Relaxed structures: Pnma NdScO3(001) on I-42d CuInS2(110)

2 cells of NdScO3(001) on 2 of CuInS2(110), with [010] along [1-10]; the film is strained by −2.9% and −4.2% in the plane and +3.3% along its normal. The learned potential PET-MAD placed the film on the substrate, for up to three pairs of terminations. DFT then relaxed up to 6 Å on each side of the interface, with the rest of the substrate held and the rest of the film rigid, and the same atoms of each slab alone.

The interface (24 Cu, 24 In, 28 Nd, 84 O, 48 S and 28 Sc atoms), relaxed in r2SCAN+rVV10:
236
Lattice="4.4591 6.3681 0 -9.0945 6.3681 0 0 0 56" pbc="T T F"
S 1.046 3.769 6.834
S -1.272 10.137 6.834
S -1.075 0.843 6.958
S -3.393 7.211 6.958
Cu -0.854 2.984 7.634
In -5.427 5.997 7.566
In 1.35 5.997 7.566
Cu -3.172 9.352 7.634
Cu -4.719 3.312 8.816
Cu 2.058 3.312 8.816
S -2.435 3.916 8.903
S -4.753 10.284 8.903
In -9.027 6.399 8.983
In -2.251 6.399 8.983
S -6.765 7.344 9.123
S 0.012 7.344 9.123
S -5.639 4.064 10.809
S 1.138 4.064 10.809
In -1.183 3.179 10.918
Cu -5.688 6.367 10.918
Cu 1.089 6.367 10.918
In -3.501 9.547 10.918
S -3.504 7.072 11.043
S 3.273 7.072 11.043
S -6.908 7.072 12.755
S -0.131 7.072 12.755
Cu 0 0 12.868
In -4.547 3.184 12.868
In 2.229 3.184 12.868
Cu -2.318 6.368 12.868
S -2.231 4.072 12.98
S -4.549 10.441 12.98
S -1.072 0.888 14.698
S -3.39 7.256 14.698
Cu -1.159 3.184 14.811
In -5.706 6.368 14.811
In 1.071 6.368 14.811
Cu -3.477 9.552 14.811
S 1.028 3.888 14.924
S -1.29 10.256 14.924
S -2.36 3.888 16.642
S -4.678 10.256 16.642
In 0 0 16.755
Cu -4.547 3.184 16.755
Cu 2.23 3.184 16.755
In -2.318 6.368 16.755
S -6.778 7.256 16.867
S -0.001 7.257 16.867
S -5.619 4.072 18.585
S 1.157 4.073 18.585
In -1.159 3.184 18.698
Cu -5.706 6.368 18.698
Cu 1.071 6.368 18.698
In -3.477 9.552 18.698
S -3.519 7.072 18.811
S 3.257 7.072 18.811
S -6.908 7.072 20.529
S -0.131 7.072 20.529
Cu 0 0 20.642
In -4.547 3.184 20.642
In 2.23 3.184 20.642
Cu -2.318 6.368 20.642
S -2.231 4.072 20.754
S -4.549 10.441 20.754
S -1.072 0.888 22.472
S -3.39 7.256 22.472
Cu -1.159 3.184 22.585
In -5.706 6.368 22.585
In 1.071 6.368 22.585
Cu -3.477 9.552 22.585
S 1.028 3.888 22.698
S -1.29 10.256 22.698
S -2.372 3.874 24.393
S -4.726 10.254 24.369
In -9.069 6.359 24.507
In -2.315 6.351 24.538
Cu -0.069 9.496 24.495
Cu 2.175 3.229 24.579
S -6.775 7.303 24.638
S 0.005 7.23 24.662
S -5.62 4.118 26.248
In -3.424 9.551 26.349
In -1.217 3.12 26.447
S 1.052 4.144 26.39
Cu -5.672 6.394 26.433
Cu 0.998 6.435 26.599
S 3.238 7.024 26.566
S -3.48 7.084 26.631
Cu -4.293 12.485 27.858
Cu -1.978 6.355 28.173
In 1.959 2.961 28.33
S -4.672 10.325 28.318
S -2.337 4.074 28.407
S -6.763 6.918 28.4
S 0.056 7.373 28.441
In -4.918 3.507 28.533
O 0.082 2.614 29.77
O -2.101 9.225 29.824
O -4.809 5.205 29.852
O 2.12 5.775 30.047
Nd -0.033 4.955 30.282
Nd -4.335 7.898 30.29
O -6.416 9.338 30.336
O -2.329 6.468 30.439
Nd -1.991 1.59 30.653
Nd -6.848 4.882 30.898
Sc -3.234 4.74 31.037
Sc -1.014 7.932 30.996
Sc -7.731 7.976 31.015
Sc -5.631 11.07 30.986
O -3.916 2.838 31.29
O -8.772 6.247 31.267
O -1.45 4.062 31.927
O -5.98 7.129 31.868
O -4.187 9.691 31.855
O 0.131 6.483 32.028
O 0.825 2.222 32.787
O 2.755 4.935 32.802
O -3.758 5.362 32.811
O -1.801 8.211 32.769
O -1.822 1.37 32.977
O -6.417 4.595 33.105
Sc -0.841 3.066 33.672
Nd -1.758 6.093 33.713
Sc -5.374 6.243 33.704
Sc 1.391 6.224 33.651
Sc -3.158 9.413 33.683
Nd -4.42 3.177 33.822
Nd -8.997 6.387 33.83
Nd -6.321 9.259 33.779
O 0.139 4.74 34.348
O -4.411 7.933 34.33
O -2.396 3.602 34.972
O -6.945 6.818 34.969
O 0.374 7.492 35
O -4.195 10.676 35.001
O 2.629 5.931 35.338
O -1.918 9.115 35.338
O -0.18 2.024 35.382
O -4.728 5.208 35.382
O -2.134 6.339 35.969
O -6.681 9.523 35.969
Nd -2.132 1.58 36.551
Sc -3.151 4.688 36.614
Nd -6.679 4.764 36.551
Sc -7.699 7.872 36.614
Sc -0.92 7.872 36.613
Sc -5.468 11.056 36.613
Nd 0.379 4.613 36.681
Nd -4.168 7.797 36.681
O -4.169 3.037 37.257
O -8.717 6.221 37.257
O -1.575 4.168 37.849
O -6.122 7.352 37.849
O 0.07 6.63 37.895
O -4.477 9.814 37.895
O 2.344 5.04 38.209
O -2.203 8.225 38.209
O 0.696 2.574 38.257
O -3.851 5.758 38.257
O -1.899 1.448 38.847
O -6.446 4.632 38.847
Nd -1.897 6.207 39.428
Nd -6.444 9.391 39.428
Sc -0.878 3.096 39.493
Sc -5.426 6.28 39.493
Sc 1.352 6.28 39.493
Sc -3.195 9.464 39.493
Nd -4.405 3.174 39.555
Nd -8.952 6.358 39.555
O 0.14 4.745 40.137
O -4.407 7.93 40.137
O -2.454 3.621 40.723
O -7.001 6.805 40.723
O 0.355 7.523 40.767
O -4.192 10.707 40.767
O -0.18 2.024 41.139
O -4.728 5.208 41.139
O 2.629 5.931 41.095
O -1.918 9.115 41.095
O -2.134 6.339 41.725
O -6.681 9.523 41.725
Nd -2.132 1.58 42.308
Nd -6.679 4.764 42.308
Nd 0.379 4.613 42.438
Sc -3.151 4.688 42.371
Nd -4.168 7.797 42.438
Sc -7.699 7.872 42.371
Sc -0.92 7.872 42.37
Sc -5.468 11.056 42.37
O -4.169 3.037 43.014
O -8.717 6.221 43.014
O -1.575 4.168 43.606
O -6.122 7.352 43.606
O 0.07 6.63 43.652
O -4.477 9.814 43.652
O 0.691 2.561 44.018
O 2.359 5.027 43.984
O -3.856 5.745 44.018
O -2.188 8.21 43.984
O -1.879 1.437 44.681
O -6.426 4.621 44.681
Sc -0.872 3.105 45.272
Nd -4.419 3.217 45.311
Nd -1.92 6.219 45.282
Sc -5.419 6.289 45.272
Sc 1.353 6.294 45.282
Nd -8.967 6.402 45.311
Nd -6.467 9.403 45.282
Sc -3.194 9.478 45.282
O 0.033 4.844 45.872
O -4.515 8.028 45.872
O -2.438 3.747 46.469
O -6.986 6.931 46.469
O 0.246 7.552 46.495
O -4.301 10.736 46.495
O -0.022 2.139 46.886
O -4.57 5.323 46.886
O 2.561 5.805 46.878
O -1.986 8.989 46.878
O -2.197 6.405 48.131
O -6.744 9.589 48.131
Sc -3.045 4.523 48.197
Nd 0.328 4.632 48.187
Sc -7.592 7.707 48.197
Nd -4.219 7.816 48.187
Sc -0.715 7.843 48.209
Sc -5.262 11.027 48.209
Nd -1.913 1.456 48.284
Nd -6.461 4.64 48.284
O -0.019 0.134 48.849
O -4.566 3.318 48.849
O -1.487 3.608 49.105
O 0.672 6.682 49.116
O -6.034 6.792 49.105
O -3.875 9.866 49.116

The strained slab of Pnma NdScO3(001) alone (28 Nd, 84 O and 28 Sc atoms), relaxed in r2SCAN+rVV10:
140
Lattice="4.4591 6.3681 0 -9.0945 6.3681 0 0 0 33.6" pbc="T T F"
O -0.29 2.615 7.297
O -4.837 5.799 7.297
O 2.005 5.919 7.277
O -2.543 9.102 7.277
O -1.727 6.06 7.488
O -6.275 9.244 7.488
Nd 0.128 4.776 8.084
Sc -1.159 7.915 8.136
Nd -4.419 7.96 8.084
Sc -5.706 11.099 8.136
Nd -2.131 1.612 8.182
Nd -6.678 4.796 8.182
Sc -3.27 4.877 8.152
Sc -7.817 8.061 8.152
O -4.105 2.976 8.292
O -8.652 6.16 8.292
O -1.733 4.077 9.462
O 0.098 6.772 9.486
O -6.28 7.261 9.462
O -4.449 9.956 9.486
O 2.381 4.952 9.835
O -2.166 8.136 9.834
O 0.704 2.444 9.902
O -3.843 5.628 9.902
O -1.773 1.327 10.402
O -6.32 4.511 10.402
Nd -1.862 6.137 11.001
Sc 1.344 6.259 11.04
Nd -6.41 9.321 11.001
Sc -3.203 9.443 11.041
Sc -0.881 3.084 11.053
Nd -4.403 3.172 11.052
Sc -5.428 6.268 11.053
Nd -8.95 6.356 11.052
O 0.079 4.78 11.675
O -4.469 7.964 11.675
O -2.472 3.598 12.288
O -7.019 6.782 12.288
O 0.358 7.562 12.323
O -4.189 10.746 12.323
O 2.618 5.932 12.647
O -1.929 9.116 12.647
O -0.191 2.024 12.691
O -4.739 5.208 12.691
O -2.145 6.339 13.277
O -6.692 9.523 13.277
Nd -2.143 1.581 13.86
Sc -3.162 4.689 13.922
Nd -6.69 4.765 13.86
Sc -7.71 7.873 13.922
Sc -0.931 7.873 13.922
Sc -5.478 11.057 13.922
Nd 0.368 4.614 13.989
Nd -4.179 7.798 13.989
O -4.18 3.038 14.566
O -8.727 6.222 14.566
O -1.586 4.169 15.158
O 0.06 6.63 15.203
O -6.133 7.353 15.158
O -4.488 9.814 15.203
O 2.333 5.041 15.518
O -2.214 8.225 15.518
O 0.685 2.575 15.566
O -3.862 5.759 15.566
O -1.91 1.449 16.156
O -6.457 4.633 16.156
Nd -1.908 6.208 16.737
Nd -6.455 9.392 16.737
Sc -0.889 3.097 16.802
Sc -5.436 6.281 16.802
Sc 1.342 6.281 16.802
Sc -3.206 9.465 16.802
Nd -4.416 3.175 16.864
Nd -8.963 6.359 16.864
O 0.129 4.746 17.445
O -4.418 7.93 17.445
O -2.464 3.622 18.032
O -7.012 6.806 18.032
O 0.344 7.524 18.076
O -4.203 10.708 18.076
O -0.191 2.024 18.448
O -4.739 5.208 18.448
O 2.618 5.932 18.404
O -1.929 9.116 18.404
O -2.145 6.339 19.034
O -6.692 9.523 19.034
Nd -2.143 1.581 19.617
Nd -6.69 4.765 19.617
Nd 0.368 4.614 19.746
Sc -3.162 4.689 19.679
Nd -4.179 7.798 19.746
Sc -7.71 7.873 19.679
Sc -0.931 7.873 19.679
Sc -5.478 11.057 19.679
O -4.18 3.038 20.323
O -8.727 6.222 20.323
O -1.586 4.169 20.915
O -6.133 7.353 20.915
O 0.06 6.63 20.96
O -4.488 9.814 20.96
O 0.68 2.562 21.327
O 2.349 5.027 21.293
O -3.867 5.746 21.327
O -2.199 8.211 21.293
O -1.89 1.438 21.99
O -6.437 4.622 21.99
Sc -0.883 3.106 22.58
Nd -4.43 3.218 22.619
Nd -1.931 6.22 22.59
Sc -5.43 6.29 22.58
Sc 1.342 6.295 22.591
Nd -8.978 6.402 22.619
Nd -6.478 9.404 22.59
Sc -3.205 9.479 22.591
O 0.022 4.845 23.181
O -4.525 8.029 23.181
O -2.449 3.748 23.777
O -6.997 6.932 23.777
O 0.235 7.553 23.804
O -4.312 10.737 23.804
O -0.033 2.139 24.195
O -4.581 5.323 24.195
O 2.55 5.806 24.186
O -1.997 8.99 24.186
O -2.208 6.405 25.439
O -6.755 9.589 25.439
Sc -3.056 4.523 25.506
Nd 0.317 4.633 25.496
Sc -7.603 7.707 25.506
Nd -4.23 7.817 25.496
Sc -0.726 7.844 25.517
Sc -5.273 11.028 25.517
Nd -1.924 1.456 25.593
Nd -6.471 4.641 25.593
O -0.029 0.135 26.157
O -4.577 3.319 26.157
O -1.498 3.608 26.413
O 0.661 6.683 26.424
O -6.045 6.793 26.413
O -3.886 9.867 26.424
